Relaxed structures from a DFT study of interstitial H in amorphous In-Zn oxide (In:Zn = 1:5)

They can include metastable forms and reference structures, such as a clean host or a free molecule. Learned potentials proposed many of the starting structures, and made any amorphous part.

A periodic cell (HIn12O78Zn60, charge -1), relaxed in HSE06:
151
Lattice="12.2385 0 0 0 12.2385 0 0 0 12.2385" pbc="T T T"
Zn 7.615 3.387 0.017
O 11.328 3.061 0.134
Zn 6.117 6.464 0.077
O 9.314 10.095 0.052
O 2.062 1.668 0.237
Zn 10.219 4.847 0.321
Zn 0.845 6.587 0.434
O 11.98 8.728 0.357
Zn 1.122 0.034 0.666
Zn 6.283 0.209 0.667
Zn 0.902 3.159 0.709
O 1.863 4.866 0.669
Zn 4.062 2.017 0.82
In 10.09 1.55 0.892
O 6.477 2.108 0.879
O 11.407 12.088 1.101
H 4.433 4.806 1.231
O 8.968 3.73 1.38
O 4.482 0.133 1.509
O 11.43 5.958 1.543
Zn 3.701 10.575 1.593
Zn 1.025 9.266 1.724
O 6.834 10.71 1.71
Zn 10.892 7.878 1.811
O 1.929 7.514 1.918
Zn 8.72 10.128 1.897
In 4.043 7.123 1.982
O 8.979 8.137 1.963
O 6.09 6.395 2.067
O 1.849 10.988 2.152
Zn 2.781 4.198 2.407
Zn 5.545 4.349 2.425
Zn 7.376 2.066 2.568
O 4.188 2.834 2.633
O 9.125 1.229 2.742
O 1.002 3.329 2.709
O 4.364 9.045 2.801
Zn 7.616 7.176 2.932
Zn 11.155 11.275 2.879
Zn 11.862 4.67 2.961
O 11.719 9.344 2.996
Zn 8.864 4.464 3.07
Zn 4.391 0.924 3.317
O 3.463 5.737 3.595
In 6.086 10.275 3.594
O 6.979 3.804 3.691
Zn 1.68 6.716 3.703
O 9.345 10.711 3.677
O 6.402 0.88 3.876
Zn 1.005 1.907 3.96
O 11.761 0.584 4.051
Zn 10.321 2.006 4.149
O 10.435 3.887 4.091
Zn 1.757 11.521 4.067
O 8.695 6.056 4.183
O 7.131 8.581 4.214
O 2.726 0.899 4.332
Zn 8.254 0.03 4.41
O 0.229 5.757 4.553
Zn 0.121 8.942 4.746
Zn 3.552 9.232 4.688
O 4.453 10.962 4.651
Zn 6.193 2.406 5.009
O 1.932 8.202 4.969
Zn 10.54 6.004 5.093
In 9.078 9.196 5.149
Zn 4.354 5.098 5.289
O 0.601 10.727 5.397
O 7.176 11.026 5.543
O 10.824 7.973 5.562
O 9.516 0.972 5.652
O 1.168 2.644 5.73
In 7.76 4.859 5.681
Zn 3.041 2.213 5.821
O 4.641 3.223 5.752
Zn 6.26 7.861 5.847
Zn 0.997 4.564 5.882
In 11.189 11.984 6.029
O 6.029 5.928 6.147
Zn 5.361 11.653 6.225
O 4.342 8.261 6.29
O 7.45 2.957 6.487
O 2.813 5.247 6.508
Zn 2.592 7.169 6.537
O 9.497 5.451 6.747
O 7.907 8.441 6.777
O 9.906 10.462 6.78
Zn 8.731 1.605 7.306
Zn 11.824 7.949 7.275
Zn 1.252 10.824 7.289
O 3.121 10.982 7.265
O 5.21 0.965 7.359
In 7.861 10.554 7.549
O 0.161 0.283 7.645
O 0.122 4.199 7.574
Zn 0.628 2.244 7.722
Zn 5.853 2.814 7.667
Zn 8.97 7.107 7.752
O 1.234 7.104 7.913
Zn 3.386 0.466 8.018
Zn 10.43 4.284 7.984
O 2.668 2.256 8.076
Zn 3.289 4.171 8.077
In 4.228 9.374 8.079
O 5.817 10.679 8.117
Zn 5.822 6.148 8.243
O 0.196 9.59 8.267
O 8.056 0.167 8.613
O 9.906 2.511 8.553
O 5.135 4.403 8.577
O 10.502 7.755 8.718
Zn 10.48 9.778 8.736
O 7.622 6.463 8.984
In 0.81 5.436 9.157
O 5.214 7.822 9.166
In 5.915 0.228 9.371
O 8.389 9.655 9.398
Zn 1.16 8.472 9.536
O 6.553 2.222 9.572
Zn 12.213 0.062 9.714
Zn 7.087 8.259 9.72
O 2.906 9.25 9.702
O 0.418 1.979 9.839
O 11.119 4.977 9.782
Zn 8.488 2.103 9.919
O 2.44 4.442 9.864
O 3.752 0.321 9.977
O 10.736 11.131 10.121
In 2.471 2.151 10.372
Zn 11.039 3.07 10.366
Zn 5.562 3.68 10.378
Zn 8.312 5.406 10.398
Zn 10.927 6.89 10.417
O 0.669 6.969 10.695
In 8.699 11.349 10.685
Zn 2.941 10.946 10.807
O 9.04 3.719 10.911
Zn 4.048 8.182 10.863
O 1.079 11.347 11.164
O 6.58 11.526 11.178
O 4.072 3.077 11.413
O 6.643 4.898 11.422
O 8.969 1 11.511
Zn 3.309 4.944 11.632
O 9.478 6.52 11.608
O 6.852 8.195 11.704
Zn 11.368 10.435 11.9
O 4.121 6.735 12.074
O 4.122 9.856 12.055
Zn 8.768 8.196 12.214
Zn 6.07 9.89 12.212

A periodic cell (HIn12O78Zn60, charge -1), relaxed in r2SCAN:
151
Lattice="12.2385 0 0 0 12.2385 0 0 0 12.2385" pbc="T T T"
Zn 7.562 3.416 0.006
Zn 6.052 9.897 -0.001
O 9.303 10.094 0.039
O 11.265 3.06 0.119
O 2.069 1.672 0.227
Zn 10.199 4.839 0.343
O 11.933 8.705 0.349
Zn 0.761 6.642 0.375
Zn 6.306 0.239 0.649
Zn 0.852 3.124 0.641
O 1.758 4.872 0.562
Zn 1.134 0.041 0.688
Zn 4.108 2.114 0.747
In 10.07 1.51 0.898
O 6.415 2.143 0.857
O 11.408 12.066 1.085
O 8.893 3.756 1.4
O 4.465 0.241 1.468
Zn 3.694 10.665 1.543
O 11.394 5.959 1.572
Zn 1.002 9.342 1.684
O 6.809 10.762 1.701
O 1.889 7.595 1.792
Zn 10.857 7.879 1.84
O 6.064 6.289 1.922
In 3.999 7.188 1.927
Zn 8.695 10.161 1.875
O 8.934 8.153 1.985
O 1.872 11.023 2.165
O 4.142 3.235 2.431
Zn 2.5 4.365 2.394
Zn 7.366 2.181 2.537
O 0.865 3.228 2.643
O 9.053 1.224 2.741
O 4.389 9.088 2.72
Zn 5.506 4.578 2.825
Zn 7.517 7.185 2.886
Zn 11.188 11.264 2.878
Zn 8.836 4.588 3.041
Zn 11.779 4.609 2.964
O 11.705 9.344 2.984
Zn 4.419 1.229 3.182
Zn 1.582 6.568 3.482
In 6.028 10.371 3.605
O 9.323 10.713 3.652
O 6.323 0.924 3.774
O 7.033 3.798 3.822
Zn 0.984 1.796 3.905
H 3.559 5.653 3.874
O 11.674 0.595 4.024
O 4.487 5.946 4.035
Zn 10.266 2.016 4.148
O 10.33 3.897 4.126
O 2.815 1.026 4.217
O 8.666 6.142 4.191
O 7.044 8.593 4.168
Zn 2.223 11.43 4.165
Zn 8.239 0.029 4.357
O 0.176 5.713 4.537
Zn 3.6 9.015 4.595
Zn 0.229 8.954 4.694
O 4.247 10.879 4.661
O 1.956 8.014 4.803
In 9.106 9.122 5.046
Zn 6.309 2.277 5.104
Zn 10.544 6.03 5.083
O 0.762 10.744 5.32
O 10.885 7.99 5.49
O 7.035 11.106 5.484
O 9.481 0.942 5.642
O 1.151 2.57 5.689
In 7.861 4.792 5.7
Zn 3.034 2.259 5.793
O 4.717 3.106 5.801
Zn 0.978 4.497 5.809
Zn 4.638 5.027 5.781
Zn 6.268 7.814 5.815
In 11.216 11.954 5.96
O 4.332 8.173 6.284
Zn 5.187 11.574 6.258
O 6.249 5.939 6.394
Zn 2.567 7.072 6.438
O 2.812 5.148 6.489
O 7.483 2.904 6.569
O 7.93 8.452 6.707
O 9.907 10.447 6.712
O 9.548 5.48 6.755
Zn 11.832 7.972 7.205
Zn 8.761 1.533 7.33
Zn 1.279 10.833 7.25
O 3.158 10.976 7.279
O 5.191 0.905 7.395
O 0.094 4.161 7.515
In 7.846 10.545 7.462
O 0.155 0.265 7.619
Zn 0.59 2.218 7.696
Zn 5.847 2.752 7.702
Zn 8.962 7.135 7.73
O 1.238 7.115 7.839
Zn 3.341 0.471 8.036
Zn 10.404 4.246 7.96
O 2.625 2.24 8.084
Zn 3.231 4.139 8.112
In 4.207 9.288 8.077
O 5.812 10.595 8.099
O 0.197 9.611 8.212
Zn 5.886 6.125 8.39
O 8.041 0.131 8.603
O 9.899 2.485 8.579
O 5.099 4.386 8.551
O 10.525 7.761 8.67
Zn 10.472 9.785 8.681
O 7.682 6.527 9.045
In 0.737 5.458 9.074
O 5.215 7.795 9.247
O 8.405 9.652 9.342
In 5.889 0.166 9.363
Zn 1.126 8.484 9.49
O 6.522 2.186 9.59
Zn 12.2 0.05 9.696
O 11.058 4.978 9.747
Zn 7.09 8.316 9.741
O 2.881 9.228 9.709
O 0.371 1.964 9.828
O 2.339 4.433 9.824
Zn 8.452 2.095 9.932
O 3.723 0.314 9.997
O 10.735 11.117 10.092
In 2.43 2.138 10.37
Zn 11.005 3.062 10.353
Zn 5.541 3.665 10.354
Zn 8.366 5.387 10.368
Zn 10.884 6.908 10.388
O 0.633 6.986 10.632
In 8.687 11.336 10.649
Zn 2.912 10.932 10.802
O 9.018 3.702 10.926
Zn 4.012 8.162 10.887
O 1.056 11.337 11.174
O 6.562 11.503 11.175
O 6.632 4.901 11.337
O 4.022 3.181 11.386
O 8.911 0.982 11.522
Zn 3.182 5 11.513
O 9.482 6.511 11.628
O 6.861 8.221 11.724
Zn 11.364 10.424 11.875
O 4.115 6.654 12.06
O 4.104 9.839 12.052
Zn 6.139 6.474 12.206
Zn 8.79 8.193 12.221

A periodic cell (HIn12O78Zn60, charge -1), relaxed in HSE06:
151
Lattice="12.2385 0 0 0 12.2385 0 0 0 12.2385" pbc="T T T"
Zn 7.561 3.431 0.014
O 9.251 10.108 0.035
O 11.267 3.05 0.141
O 2.054 1.68 0.22
O 11.87 8.726 0.323
Zn 10.193 4.841 0.352
Zn 0.751 6.637 0.371
Zn 6.28 0.228 0.649
O 1.759 4.876 0.556
Zn 1.13 0.036 0.663
Zn 4.096 2.117 0.744
Zn 0.856 3.137 0.673
O 6.439 2.124 0.847
In 10.069 1.498 0.868
O 11.401 12.069 1.077
O 8.875 3.79 1.4
O 4.452 0.239 1.469
Zn 3.694 10.644 1.546
O 11.389 5.959 1.572
Zn 0.951 9.363 1.648
O 6.774 10.743 1.722
O 1.829 7.634 1.758
Zn 10.841 7.882 1.825
O 6.037 6.291 1.919
In 3.924 7.145 1.898
Zn 8.663 10.143 1.881
O 8.914 8.143 1.976
O 1.868 11.02 2.143
O 4.179 3.225 2.427
Zn 2.575 4.409 2.377
Zn 7.378 2.181 2.528
O 9.077 1.233 2.704
O 0.937 3.275 2.667
O 4.37 9.037 2.708
Zn 5.521 4.591 2.864
Zn 7.5 7.172 2.889
Zn 11.172 11.286 2.878
Zn 11.813 4.622 2.967
O 11.68 9.362 2.97
Zn 8.856 4.57 3.063
Zn 4.436 1.224 3.18
Zn 1.624 6.607 3.483
In 6.011 10.31 3.609
O 9.303 10.709 3.653
O 6.347 0.942 3.786
O 7.063 3.792 3.834
Zn 0.999 1.824 3.913
H 3.721 5.772 3.923
O 11.686 0.611 4.027
Zn 10.256 2.011 4.133
O 10.366 3.893 4.114
Zn 2.212 11.435 4.138
O 2.825 1.02 4.217
O 4.651 5.908 4.166
O 8.665 6.132 4.197
O 7.048 8.575 4.18
Zn 8.216 0.019 4.359
O 0.204 5.728 4.53
Zn 3.608 8.984 4.591
O 4.245 10.855 4.639
Zn 0.213 8.97 4.67
O 1.942 8.034 4.824
Zn 6.325 2.308 5.102
Zn 10.554 6.041 5.074
In 9.097 9.136 5.057
O 0.745 10.758 5.303
O 10.874 8.007 5.482
O 7.016 11.078 5.476
O 9.475 0.936 5.626
O 1.17 2.585 5.696
In 7.874 4.801 5.711
Zn 3.043 2.245 5.791
O 4.725 3.08 5.836
Zn 0.985 4.509 5.822
Zn 6.27 7.78 5.823
Zn 4.659 4.998 5.873
In 11.209 11.963 5.95
Zn 5.179 11.56 6.248
O 4.33 8.17 6.297
Zn 2.559 7.069 6.444
O 2.815 5.15 6.521
O 6.291 5.926 6.453
O 7.493 2.921 6.575
O 9.562 5.482 6.749
O 7.934 8.459 6.705
O 9.894 10.466 6.696
Zn 11.816 7.975 7.207
Zn 1.272 10.835 7.223
Zn 8.764 1.535 7.32
O 3.154 10.969 7.279
O 5.197 0.882 7.4
O 0.101 4.163 7.524
In 7.832 10.542 7.456
O 0.141 0.265 7.601
Zn 0.6 2.218 7.7
Zn 5.856 2.735 7.706
Zn 8.957 7.132 7.731
O 1.217 7.106 7.835
Zn 10.414 4.247 7.961
Zn 3.362 0.454 8.059
O 2.624 2.217 8.104
Zn 3.222 4.115 8.133
In 4.211 9.29 8.072
O 5.808 10.587 8.105
O 0.195 9.613 8.196
Zn 5.9 6.109 8.432
O 8.032 0.121 8.581
O 9.89 2.49 8.571
O 5.091 4.373 8.557
O 10.515 7.776 8.669
Zn 10.467 9.797 8.667
In 0.73 5.463 9.075
O 7.695 6.529 9.061
O 5.213 7.798 9.238
O 8.393 9.665 9.329
In 5.899 0.158 9.358
Zn 1.13 8.484 9.471
O 6.525 2.169 9.589
Zn 12.191 0.045 9.687
O 11.064 4.982 9.747
Zn 7.088 8.317 9.735
O 2.885 9.223 9.691
O 0.368 1.958 9.832
O 2.312 4.427 9.822
Zn 8.457 2.102 9.927
O 3.736 0.314 10.008
O 10.72 11.116 10.087
In 2.418 2.124 10.375
Zn 11.011 3.071 10.364
Zn 5.539 3.641 10.356
Zn 8.367 5.397 10.402
Zn 10.887 6.919 10.382
O 0.631 6.99 10.625
In 8.675 11.335 10.633
Zn 2.915 10.925 10.789
O 9.023 3.7 10.93
Zn 4.025 8.172 10.877
O 1.064 11.347 11.153
O 6.563 11.506 11.171
O 6.62 4.896 11.329
O 4.006 3.171 11.371
O 8.946 0.972 11.487
Zn 3.164 4.992 11.498
O 9.492 6.524 11.629
O 6.842 8.211 11.711
Zn 11.311 10.445 11.879
O 4.095 6.655 12.041
O 4.106 9.844 12.043
Zn 6.111 6.463 12.215
Zn 8.765 8.195 12.22
Zn 6.054 9.893 12.232

A periodic cell (HIn12O78Zn60, charge -1), relaxed in r2SCAN:
151
Lattice="12.2385 0 0 0 12.2385 0 0 0 12.2385" pbc="T T T"
Zn 6.208 6.395 0.009
O 9.288 10.038 0.033
Zn 7.83 3.351 0.072
O 1.957 1.677 0.249
Zn 10.374 5.112 0.427
Zn 0.817 6.84 0.458
O 12.018 8.667 0.452
Zn 6.366 0.286 0.605
Zn 3.972 2.006 0.684
O 1.925 5.157 0.681
Zn 1.137 12.17 0.666
In 10.258 1.335 0.912
O 6.549 2.178 0.868
Zn 0.31 2.561 0.914
O 11.464 11.709 1.104
O 4.501 0.236 1.405
O 9.135 3.965 1.358
Zn 3.756 10.639 1.544
O 6.822 10.777 1.698
O 11.495 6.116 1.75
Zn 1.024 9.378 1.808
In 4.023 7.189 1.923
Zn 8.701 10.161 1.875
O 6.023 6.229 2.026
O 1.967 7.658 1.979
Zn 10.857 7.945 1.979
O 8.922 8.143 1.991
O 1.958 11.024 2.196
O 4.198 3.119 2.346
Zn 2.596 4.233 2.264
Zn 7.379 2.066 2.577
Zn 5.578 4.405 2.598
O 0.927 3.283 2.659
O 9.058 1.165 2.765
O 4.442 9.079 2.764
Zn 7.526 7.17 2.912
Zn 11.835 4.656 2.991
Zn 11.19 11.23 2.962
Zn 8.874 4.57 3.056
O 11.74 9.333 3.096
Zn 4.426 1.175 3.152
O 3.498 5.714 3.485
In 6.063 10.393 3.619
O 7.054 3.767 3.749
Zn 1.649 6.693 3.65
O 9.328 10.668 3.669
O 6.287 0.891 3.813
Zn 0.968 1.817 3.918
O 11.675 0.609 4.03
Zn 10.261 2.037 4.107
O 2.807 1.049 4.175
O 10.395 3.927 4.158
O 8.653 6.136 4.19
O 7.058 8.599 4.176
Zn 2.22 11.459 4.184
Zn 8.282 0.009 4.377
O 0.279 5.708 4.572
Zn 3.599 9.094 4.616
O 4.275 10.937 4.66
Zn 0.221 8.995 4.82
O 1.967 8.135 4.963
Zn 6.239 2.286 5.11
Zn 10.564 5.977 5.078
In 9.113 9.091 5.072
Zn 4.348 5.096 5.228
O 0.761 10.809 5.355
O 10.882 7.941 5.515
O 7.064 11.109 5.502
O 9.492 0.968 5.637
O 4.657 3.222 5.636
O 1.168 2.554 5.709
In 7.746 4.83 5.654
Zn 3.052 2.267 5.754
Zn 6.262 7.832 5.816
Zn 1.011 4.488 5.86
In 11.219 12.002 5.992
O 6.006 5.906 6.147
O 4.354 8.227 6.28
Zn 5.218 11.646 6.252
O 7.44 2.934 6.535
O 2.826 5.194 6.474
Zn 2.615 7.117 6.526
O 9.478 5.458 6.695
O 7.916 8.42 6.724
O 9.915 10.453 6.711
Zn 11.851 7.951 7.223
Zn 8.719 1.551 7.3
Zn 1.302 10.873 7.281
O 3.177 11.041 7.3
O 5.193 1.012 7.359
O 0.102 4.136 7.534
In 7.849 10.53 7.481
O 0.148 0.272 7.669
Zn 0.585 2.212 7.716
Zn 8.971 7.086 7.734
Zn 5.896 2.82 7.756
Zn 10.371 4.205 7.844
O 1.244 7.1 7.875
Zn 3.365 0.539 8.062
O 2.609 2.288 8.138
Zn 3.284 4.177 8.083
In 4.24 9.342 8.072
O 5.81 10.678 8.075
Zn 5.857 6.108 8.246
O 0.24 9.603 8.198
O 9.898 2.468 8.506
O 8.058 0.13 8.601
O 5.125 4.384 8.63
O 10.492 7.835 8.631
Zn 10.508 9.828 8.641
O 7.665 6.406 9.003
In 0.7 5.457 9.097
O 5.252 7.787 9.17
In 5.913 0.214 9.366
O 8.367 9.627 9.352
O 10.917 5.125 9.535
Zn 1.173 8.49 9.494
O 6.6 2.204 9.622
Zn 12.195 0.059 9.746
Zn 7.127 8.212 9.737
O 2.937 9.219 9.71
O 2.35 4.484 9.819
O 0.311 1.994 9.873
Zn 8.56 2.022 9.948
O 3.761 0.364 10.016
O 10.752 11.073 10.115
Zn 11.08 3.246 10.321
Zn 8.481 5.3 10.342
Zn 10.889 6.988 10.329
In 2.369 2.215 10.396
Zn 5.615 3.651 10.458
O 0.616 7.014 10.643
In 8.689 11.294 10.657
Zn 2.981 10.947 10.784
O 9.214 3.614 10.928
Zn 4.112 8.157 10.863
O 1.119 11.329 11.12
O 6.564 11.498 11.165
O 4.013 3.191 11.404
O 6.795 4.827 11.422
Zn 3.195 5.037 11.507
O 8.922 0.911 11.592
O 9.514 6.547 11.578
O 6.846 8.172 11.73
Zn 11.356 10.308 11.88
O 11.99 4.088 11.996
O 4.219 6.667 12.064
O 4.139 9.824 12.05
H 0.616 4.571 12.183
Zn 8.773 8.164 12.236
Zn 6.092 9.892 12.236

A periodic cell (HIn12O78Zn60, charge -1), relaxed in HSE06:
151
Lattice="12.2385 0 0 0 12.2385 0 0 0 12.2385" pbc="T T T"
Zn 6.19 6.391 0.012
Zn 8.755 8.16 0
O 9.265 10.039 0.035
Zn 7.835 3.369 0.072
O 1.94 1.677 0.233
Zn 10.375 5.136 0.436
O 12.01 8.664 0.446
Zn 0.816 6.838 0.463
Zn 6.347 0.289 0.598
Zn 1.133 12.159 0.648
Zn 3.928 2 0.68
O 1.925 5.153 0.686
In 10.271 1.313 0.89
O 6.578 2.171 0.871
Zn 0.299 2.576 0.911
O 11.464 11.697 1.104
O 9.083 4.06 1.349
O 4.495 0.238 1.401
Zn 3.764 10.629 1.547
O 6.802 10.766 1.72
O 11.503 6.121 1.765
Zn 1.018 9.368 1.802
In 4.015 7.175 1.927
Zn 8.679 10.144 1.882
O 6.014 6.226 2.027
O 1.973 7.655 1.979
Zn 10.855 7.947 1.976
O 8.916 8.133 1.984
O 1.963 11.012 2.182
O 4.203 3.117 2.329
Zn 2.599 4.231 2.269
Zn 7.39 2.053 2.581
Zn 5.602 4.386 2.571
O 9.068 1.151 2.744
O 0.931 3.282 2.661
O 4.445 9.052 2.77
Zn 7.53 7.16 2.923
Zn 11.839 4.653 3.003
Zn 11.192 11.231 2.965
Zn 4.44 1.176 3.144
Zn 8.88 4.54 3.086
O 11.741 9.334 3.09
O 3.49 5.716 3.486
In 6.058 10.356 3.628
Zn 1.649 6.699 3.658
O 9.327 10.654 3.672
O 6.296 0.904 3.83
O 7.056 3.766 3.753
Zn 0.974 1.826 3.928
O 11.687 0.604 4.042
Zn 10.262 2.016 4.089
O 2.814 1.044 4.168
O 10.403 3.907 4.155
O 8.649 6.126 4.204
O 7.065 8.59 4.186
Zn 2.214 11.462 4.165
Zn 8.28 -0.001 4.374
O 0.27 5.713 4.58
Zn 3.605 9.076 4.623
O 4.28 10.921 4.65
Zn 0.214 9.006 4.814
O 1.959 8.139 4.969
Zn 6.243 2.318 5.106
Zn 10.556 5.995 5.08
In 9.108 9.113 5.093
Zn 4.347 5.104 5.242
O 0.755 10.816 5.348
O 10.871 7.963 5.519
O 7.062 11.088 5.495
O 9.493 0.957 5.629
O 4.651 3.231 5.624
Zn 3.061 2.261 5.737
O 1.185 2.565 5.713
In 7.748 4.842 5.665
Zn 6.268 7.835 5.83
Zn 1.014 4.496 5.872
In 11.218 12.007 5.994
O 6.017 5.91 6.152
Zn 5.222 11.641 6.245
O 4.353 8.23 6.297
O 7.443 2.954 6.534
O 2.829 5.204 6.485
Zn 2.603 7.123 6.532
O 9.477 5.46 6.697
O 7.921 8.436 6.73
O 9.908 10.471 6.711
Zn 11.839 7.952 7.236
O 5.197 1.009 7.349
Zn 8.723 1.558 7.287
Zn 1.3 10.877 7.267
O 3.177 11.038 7.309
O 0.112 4.138 7.543
In 7.845 10.538 7.484
O 0.14 0.272 7.659
Zn 0.599 2.212 7.721
Zn 8.97 7.089 7.737
Zn 5.91 2.811 7.762
Zn 10.384 4.209 7.846
O 1.23 7.093 7.876
Zn 3.391 0.532 8.083
Zn 3.284 4.167 8.088
In 4.247 9.352 8.075
O 5.811 10.682 8.074
O 2.613 2.277 8.158
O 0.243 9.602 8.189
Zn 5.86 6.101 8.262
O 9.892 2.473 8.494
O 8.051 0.13 8.585
O 5.125 4.375 8.627
O 10.483 7.848 8.636
Zn 10.511 9.838 8.634
O 7.666 6.41 9.003
In 0.705 5.46 9.1
O 5.25 7.793 9.164
O 8.354 9.643 9.348
In 5.928 0.21 9.362
O 10.934 5.128 9.532
Zn 1.185 8.491 9.481
O 6.602 2.191 9.619
Zn 12.192 0.056 9.749
Zn 7.125 8.214 9.73
O 2.948 9.215 9.701
O 2.342 4.489 9.815
O 0.312 1.994 9.876
Zn 8.57 2.019 9.943
O 3.79 0.361 10.023
O 10.749 11.064 10.121
Zn 11.081 3.258 10.333
Zn 10.901 6.987 10.322
In 2.359 2.22 10.392
Zn 8.47 5.311 10.365
Zn 5.609 3.632 10.455
O 0.624 7.016 10.637
In 8.692 11.288 10.656
Zn 2.994 10.945 10.774
O 9.207 3.613 10.916
Zn 4.126 8.162 10.864
O 1.135 11.335 11.103
O 6.574 11.503 11.163
O 3.998 3.183 11.393
O 6.775 4.827 11.412
Zn 3.183 5.032 11.508
O 8.952 0.895 11.566
O 9.522 6.563 11.567
O 6.835 8.168 11.72
Zn 11.328 10.302 11.892
O 11.99 4.112 12
O 4.15 9.827 12.048
O 4.206 6.671 12.074
H 0.614 4.582 12.191
Zn 6.101 9.896 12.234
